Relaxed surfaces of CaTe (P63/mmc)

Miller indices refer to the conventional cell with roughly a = 4.5 Å, c = 22.2 Å. A slab's termination, or an adsorbate's site, needn't be the most stable one. Unless it was free, the lattice is the bulk crystal's, which may come from another functional.

A (10-10) slab (18 Ca and 18 Te atoms), relaxed in r2SCAN with the first 20 atoms held:
36
Lattice="4.4933 0 0 0 22.3747 0 0 0 30.5852" pbc="T T F"
Te 0 1.847 12.698
Te 0 9.34 12.698
Ca 0 14.876 12.698
Ca 0 18.686 12.698
Ca 2.247 3.689 13.996
Ca 2.247 7.499 13.996
Te 2.247 13.035 13.996
Te 2.247 20.527 13.996
Ca 0 0 15.293
Te 0 5.594 15.293
Ca 0 11.187 15.293
Te 0 16.781 15.293
Te 2.247 1.847 16.59
Te 2.247 9.34 16.59
Ca 2.247 14.876 16.59
Ca 2.247 18.686 16.59
Ca 0 3.689 17.887
Ca 0 7.499 17.887
Te 0 13.035 17.887
Te 0 20.527 17.887
Te 0 16.781 7.771
Ca 2.247 14.96 8.947
Ca 2.247 18.602 8.947
Te 0 12.97 10.098
Te 0 20.592 10.098
Ca 2.247 11.274 11.465
Ca 2.247 22.288 11.465
Te 2.247 16.781 11.588
Te 2.247 5.594 18.997
Ca 2.247 0.086 19.12
Ca 2.247 11.101 19.12
Te 0 1.783 20.487
Te 0 9.404 20.487
Ca 2.247 3.773 21.638
Ca 2.247 7.415 21.638
Te 0 5.594 22.814

A (1 1 -2 12) slab (48 Ca and 48 Te atoms), relaxed in r2SCAN:
96
Lattice="7.7826 0 0 0 35.035 0 0 0 25.1256" pbc="T T F"
Te 2.539 9.518 7.419
Te 5.025 15.317 7.421
Te 5.244 27.036 7.419
Te 2.758 32.835 7.421
Te 0.317 3.65 7.506
Te 7.466 21.167 7.506
Ca 1.603 0.702 7.735
Ca 3.676 12.456 7.728
Ca 6.179 18.22 7.735
Ca 4.107 29.974 7.728
Ca 1.281 6.622 7.79
Ca 6.502 24.14 7.79
Te 6.481 7.673 8.937
Te 1.301 25.19 8.937
Te 4.065 1.849 9.045
Te 1.181 13.544 8.958
Te 3.718 19.367 9.045
Te 6.602 31.061 8.958
Ca 5.53 4.617 9.076
Ca 0.115 10.537 9.058
Ca 2.632 16.352 9.103
Ca 2.252 22.135 9.076
Ca 7.668 28.054 9.058
Ca 5.151 33.869 9.103
Ca 3.881 8.898 10.23
Ca 6.385 14.742 10.242
Ca 3.901 26.416 10.23
Ca 1.398 32.26 10.242
Te 5.198 11.788 10.314
Te 2.585 29.306 10.314
Te 0.044 0.135 10.376
Ca 1.398 3.125 10.431
Te 2.747 5.962 10.402
Te 7.739 17.652 10.376
Ca 6.385 20.642 10.431
Te 5.036 23.48 10.402
Ca 7.767 7.135 11.811
Te 1.303 10.037 11.846
Ca 2.544 12.966 11.804
Ca 0.016 24.653 11.811
Te 6.48 27.554 11.846
Ca 5.239 30.483 11.804
Ca 5.219 1.333 11.934
Te 3.842 15.886 11.936
Ca 2.563 18.851 11.934
Te 3.941 33.403 11.936
Te 6.561 4.206 11.961
Te 1.222 21.724 11.961
Te 5.113 8.354 13.164
Ca 6.455 11.227 13.192
Te 7.733 14.192 13.19
Te 2.669 25.872 13.164
Ca 1.328 28.745 13.192
Te 0.049 31.71 13.19
Te 2.588 2.524 13.28
Ca 3.907 5.425 13.314
Ca 6.435 17.112 13.322
Te 5.194 20.041 13.28
Ca 3.876 22.943 13.314
Ca 1.347 34.63 13.322
Te 1.144 6.598 14.723
Ca 2.494 9.436 14.695
Te 3.848 12.426 14.749
Te 6.638 24.116 14.723
Ca 5.289 26.953 14.695
Te 3.935 29.943 14.749
Te 6.476 0.772 14.812
Te 1.307 18.29 14.812
Ca 0.01 3.662 14.896
Ca 2.493 15.336 14.884
Ca 7.773 21.18 14.896
Ca 5.289 32.853 14.884
Ca 6.143 7.943 16.05
Ca 6.523 13.726 16.022
Ca 1.639 25.461 16.05
Ca 1.259 31.244 16.022
Ca 3.777 2.024 16.068
Te 7.609 10.711 16.08
Ca 4.006 19.541 16.068
Te 0.174 28.229 16.08
Te 5.193 4.888 16.189
Te 5.072 16.534 16.168
Te 2.59 22.405 16.189
Te 2.711 34.052 16.168
Ca 2.611 5.938 17.336
Ca 5.172 23.456 17.336
Ca 0.215 0.104 17.397
Ca 2.288 11.858 17.391
Ca 7.567 17.622 17.397
Ca 5.495 29.376 17.391
Te 3.574 8.911 17.619
Te 4.208 26.428 17.619
Te 1.352 3.042 17.706
Te 1.133 14.761 17.705
Te 6.43 20.56 17.706
Te 6.649 32.278 17.705

A (10-11) slab (18 Ca and 18 Te atoms), relaxed in r2SCAN with the first 21 atoms held:
36
Lattice="4.4933 0 0 2.2466 22.7105 0 0 0 30.6676" pbc="T T F"
Te 2.247 0.264 12.292
Ca 4.493 9.688 12.615
Te 2.247 19.112 12.937
Te 2.247 7.646 13.576
Te 4.493 15.199 13.573
Ca 4.493 1.856 13.886
Ca 4.493 5.61 14.539
Ca 2.247 13.1 14.525
Ca 4.493 20.71 14.532
Ca 2.247 16.854 15.178
Te 2.247 3.511 15.49
Te 4.493 11.064 15.487
Te 2.247 22.308 16.126
Ca 2.247 9.022 16.449
Te 4.493 18.446 16.771
Te 4.493 6.979 17.41
Te 2.247 14.533 17.407
Ca 2.247 1.189 17.72
Ca 2.247 4.943 18.372
Ca 4.493 12.434 18.358
Ca 2.247 20.044 18.365
Ca 2.247 18.224 8.139
Te 4.493 19.972 9.01
Te 2.247 15.772 9.722
Ca 4.493 13.695 10.887
Ca 2.247 21.364 10.911
Te 2.247 11.632 11.464
Ca 4.493 17.457 11.461
Te 4.493 2.873 19.111
Te 2.247 10.402 19.372
Te 4.493 21.584 19.936
Ca 4.493 8.327 20.219
Te 2.247 6.358 21.237
Ca 4.493 0.621 21.42
Ca 4.493 4.225 22.045
Te 2.247 2.218 22.876
